Relaxed structures from a DFT study of Al-Lu divacancy in Al2Lu (Fd-3m)

They can include metastable forms and reference structures, such as a clean host or a free molecule. Learned potentials proposed many of the starting structures, and made any amorphous part.

A periodic cell (Al63Lu31), relaxed in r2SCAN:
94
Lattice="7.7037 7.7037 7.7037 -7.7037 7.7037 7.7037 7.7037 -7.7037 7.7037" pbc="T T T"
Al 0.988 -0.943 2.903
Al -0.956 0.963 2.885
Al 0.989 0.984 4.804
Al 2.884 2.933 4.789
Al -2.897 4.815 4.813
Lu 1.944 -1.91 5.776
Lu -1.926 1.931 5.77
Al 0.977 2.891 6.741
Al -0.961 4.82 6.743
Al 4.798 6.676 6.683
Al 4.788 -1.009 6.773
Al 2.854 0.941 6.769
Al -2.892 6.744 6.75
Lu 3.928 3.762 7.639
Lu -3.836 3.866 7.708
Al 0.984 4.801 8.649
Al 2.896 6.72 8.645
Al 4.825 8.635 8.642
Al 6.743 -4.81 8.667
Al 2.868 -0.983 8.686
Al 4.787 0.94 8.701
Al -0.956 2.888 8.667
Al 6.765 2.912 8.695
Al -4.799 6.761 8.69
Al -2.897 8.688 8.691
Lu 5.774 -1.918 9.62
Lu 1.935 1.917 9.619
Lu -1.926 5.794 9.646
Lu 5.775 5.761 9.602
Lu -5.77 9.636 9.635
Lu 1.918 9.62 9.636
Al 8.658 -0.943 10.57
Al 6.74 0.963 10.577
Al -2.89 2.897 10.585
Al 4.812 2.884 10.584
Al -4.799 4.841 10.606
Al 2.899 4.798 10.57
Al 0.984 6.72 10.57
Al -0.933 8.644 10.556
Lu 7.7 -3.838 11.549
Lu 0.006 3.829 11.548
Lu 3.872 7.689 11.541
Lu 3.839 -0.014 11.574
Lu 7.71 3.866 11.57
Lu -0.063 11.465 11.63
Lu -3.743 7.827 11.663
Al 6.735 -0.959 12.51
Al 0.941 0.931 12.527
Al 8.667 0.966 12.507
Al 2.882 2.882 12.51
Al 10.587 2.897 12.515
Al -2.885 4.822 12.521
Al 4.815 4.815 12.508
Al -0.929 6.694 12.49
Al 6.752 6.744 12.513
Al 1 8.643 12.488
Al 2.882 10.588 12.514
Lu 9.598 -1.921 13.483
Lu 5.772 1.93 13.479
Lu 1.919 5.786 13.475
Lu 1.901 13.464 13.477
Al 2.887 0.963 14.449
Al 10.586 0.951 14.437
Al 0.966 2.893 14.445
Al 8.669 2.888 14.45
Al -0.958 4.822 14.448
Al 6.745 4.82 14.445
Al 4.809 6.744 14.436
Al 2.876 8.666 14.441
Al 0.993 10.616 14.466
Al -0.912 12.597 14.494
Lu -0.092 7.796 15.313
Lu 0.018 0.03 15.424
Lu 7.705 -0.002 15.392
Lu 11.55 3.829 15.411
Lu 3.848 3.866 15.402
Lu 7.691 7.702 15.406
Al 6.743 2.891 16.382
Al 0.971 4.828 16.376
Al 8.652 4.801 16.389
Al 2.869 6.761 16.36
Al 4.806 8.669 16.368
Al 0.984 12.546 16.39
Lu 5.782 5.783 17.299
Lu 1.909 9.638 17.314
Al 4.792 2.933 18.29
Al 12.512 2.882 18.287
Al 2.92 4.85 18.325
Al 10.571 4.798 18.304
Al 8.648 6.721 18.301
Al 6.736 8.655 18.288
Lu 3.836 7.74 19.24
Al 6.686 6.675 20.203
Lu 5.772 9.61 21.177

A periodic cell (Al63Lu31), relaxed in r2SCAN:
94
Lattice="7.7037 7.7037 7.7037 -7.7037 7.7037 7.7037 7.7037 -7.7037 7.7037" pbc="T T T"
Al -0.948 0.964 2.888
Al -2.875 2.886 2.886
Lu 0.036 3.847 3.862
Al 0.957 1.013 4.831
Al -2.89 4.815 4.822
Al 2.937 2.982 4.865
Lu 2.034 -1.821 5.668
Lu -1.937 1.943 5.78
Al 4.788 6.685 6.686
Al 4.85 -0.997 6.789
Al 2.869 0.995 6.785
Al 0.949 2.913 6.763
Al -0.981 4.834 6.768
Al -2.894 6.748 6.755
Lu 3.86 -3.841 7.686
Lu 0.021 0.012 7.68
Lu 3.834 3.827 7.728
Lu -3.855 3.869 7.708
Lu -7.692 7.7 7.713
Lu -0.021 7.715 7.722
Al 6.722 2.864 8.635
Al -4.852 6.714 8.62
Al 4.832 8.643 8.641
Al 6.768 -4.833 8.681
Al 2.889 -0.962 8.655
Al 4.812 0.959 8.661
Al -0.974 2.911 8.678
Al 0.941 4.829 8.681
Al 2.875 6.741 8.66
Lu 5.754 5.759 9.597
Lu 5.792 -1.942 9.652
Lu 1.91 1.929 9.652
Lu -2.033 5.883 9.735
Lu -5.677 9.538 9.728
Al 2.894 -2.894 10.578
Al 8.668 -0.96 10.592
Al -0.962 0.969 10.586
Al 6.742 0.963 10.583
Al -2.891 2.902 10.585
Al 4.811 2.884 10.589
Al 2.877 4.81 10.595
Al 0.954 6.742 10.59
Al 8.622 6.714 10.553
Al -0.916 8.699 10.571
Lu 7.711 3.869 11.549
Lu 0.026 11.529 11.536
Lu 3.849 -0.005 11.559
Lu -0.014 3.862 11.562
Lu 3.858 7.699 11.55
Al 6.737 -0.954 12.529
Al 0.94 0.939 12.533
Al 8.664 0.974 12.516
Al 2.888 2.886 12.53
Al 10.588 2.902 12.513
Al -2.858 4.769 12.547
Al 4.824 4.815 12.515
Al 6.758 6.749 12.511
Al 0.96 8.662 12.513
Al 2.888 10.588 12.513
Al -0.913 6.706 12.551
Lu -2.01 9.487 13.395
Lu 9.576 -1.889 13.508
Lu 5.783 1.943 13.468
Lu 1.951 5.762 13.493
Al 10.588 0.969 14.443
Al 8.681 2.91 14.431
Al 6.77 4.834 14.424
Al 4.828 6.75 14.439
Al 2.882 8.666 14.444
Al 0.934 10.568 14.423
Al -1.036 12.469 14.369
Al 2.89 0.964 14.456
Al 0.98 2.87 14.469
Al -0.934 4.785 14.471
Lu 3.865 3.847 15.44
Lu -0.007 7.692 15.398
Al 8.684 4.829 16.346
Al 0.912 12.505 16.316
Al 4.833 1.012 16.362
Al 6.765 2.913 16.354
Al 1.006 4.782 16.411
Al 2.891 6.744 16.369
Al 4.815 8.677 16.365
Lu 9.655 1.929 17.315
Lu 5.806 5.814 17.278
Lu 1.909 9.619 17.314
Al 4.867 2.981 18.342
Al 8.663 6.741 18.28
Al 2.851 12.476 18.256
Al 2.951 4.843 18.356
Lu 3.84 7.739 19.244
Al 6.689 6.685 20.193
Lu 9.6 5.759 21.159
Lu 5.782 9.595 21.187

A periodic cell (Al63Lu31), relaxed in r2SCAN:
94
Lattice="7.7037 7.7037 7.7037 -7.7037 7.7037 7.7037 7.7037 -7.7037 7.7037" pbc="T T T"
Al 0.992 -0.987 2.926
Al -0.987 0.992 2.926
Al 0.988 0.988 4.794
Al 2.929 2.929 4.818
Lu 1.943 -1.934 5.788
Lu -1.934 1.943 5.788
Al 4.817 -0.975 6.746
Al 2.894 0.967 6.741
Al 0.967 2.894 6.741
Al -0.975 4.817 6.746
Lu 3.872 -3.868 7.699
Lu 0.011 0.011 7.688
Lu 3.849 3.849 7.737
Lu -3.868 3.872 7.699
Al 6.716 -4.775 8.694
Al 2.892 -0.961 8.674
Al 4.815 0.967 8.668
Al -0.961 2.892 8.674
Al 6.739 2.89 8.658
Al 0.967 4.815 8.668
Al -4.776 6.716 8.693
Al 2.89 6.739 8.659
Lu 5.873 5.873 9.499
Lu 5.77 -1.914 9.645
Lu 1.931 1.931 9.62
Lu -1.914 5.77 9.645
Al 4.799 -4.796 10.609
Al 8.671 -0.96 10.596
Al 6.742 0.972 10.593
Al 4.825 2.905 10.578
Al -4.796 4.798 10.609
Al 2.905 4.825 10.578
Al 0.972 6.742 10.593
Al -0.96 8.671 10.596
Lu 7.72 -3.855 11.55
Lu 7.701 3.872 11.537
Lu -3.855 7.72 11.55
Lu 3.872 7.701 11.537
Lu 3.836 -0.002 11.573
Lu -0.002 3.836 11.574
Lu 0.036 11.552 11.551
Al 4.793 -2.874 12.531
Al 6.728 -0.956 12.519
Al 0.97 0.969 12.48
Al 8.67 0.966 12.517
Al 2.907 2.907 12.5
Al 10.609 2.876 12.527
Al -2.874 4.792 12.531
Al 4.83 4.83 12.494
Al -0.956 6.728 12.519
Al 6.747 6.747 12.501
Al 0.966 8.67 12.517
Al 2.877 10.609 12.527
Lu 9.565 -1.914 13.491
Lu 5.79 1.943 13.472
Lu 1.943 5.79 13.472
Lu -1.914 9.565 13.491
Al 12.439 -1.053 14.352
Al 4.799 -0.957 14.449
Al 2.928 0.992 14.418
Al 10.594 0.957 14.441
Al 0.992 2.928 14.418
Al 8.676 2.891 14.444
Al -0.957 4.799 14.449
Al 6.748 4.817 14.43
Al 4.817 6.748 14.43
Al 2.892 8.676 14.444
Al 0.957 10.594 14.441
Al -1.054 12.438 14.352
Lu 7.69 0.011 15.416
Lu 3.848 3.848 15.422
Lu 0.011 7.691 15.416
Al 4.796 0.988 16.394
Al 12.482 0.969 16.375
Al 6.744 2.894 16.372
Al 0.988 4.797 16.393
Al 8.67 4.815 16.372
Al 2.895 6.743 16.372
Al 4.815 8.67 16.372
Al 0.969 12.482 16.375
Lu 1.828 1.828 17.234
Lu 9.623 1.93 17.336
Lu 5.79 5.789 17.267
Lu 1.931 9.623 17.336
Al 4.82 2.929 18.334
Al 2.929 4.82 18.334
Al 10.58 4.825 18.31
Al 8.661 6.739 18.295
Al 6.74 8.661 18.295
Al 4.825 10.58 18.31
Lu 3.849 7.739 19.253
Al 6.65 6.65 20.14
Lu 9.502 5.873 21.278
Lu 5.873 9.501 21.278
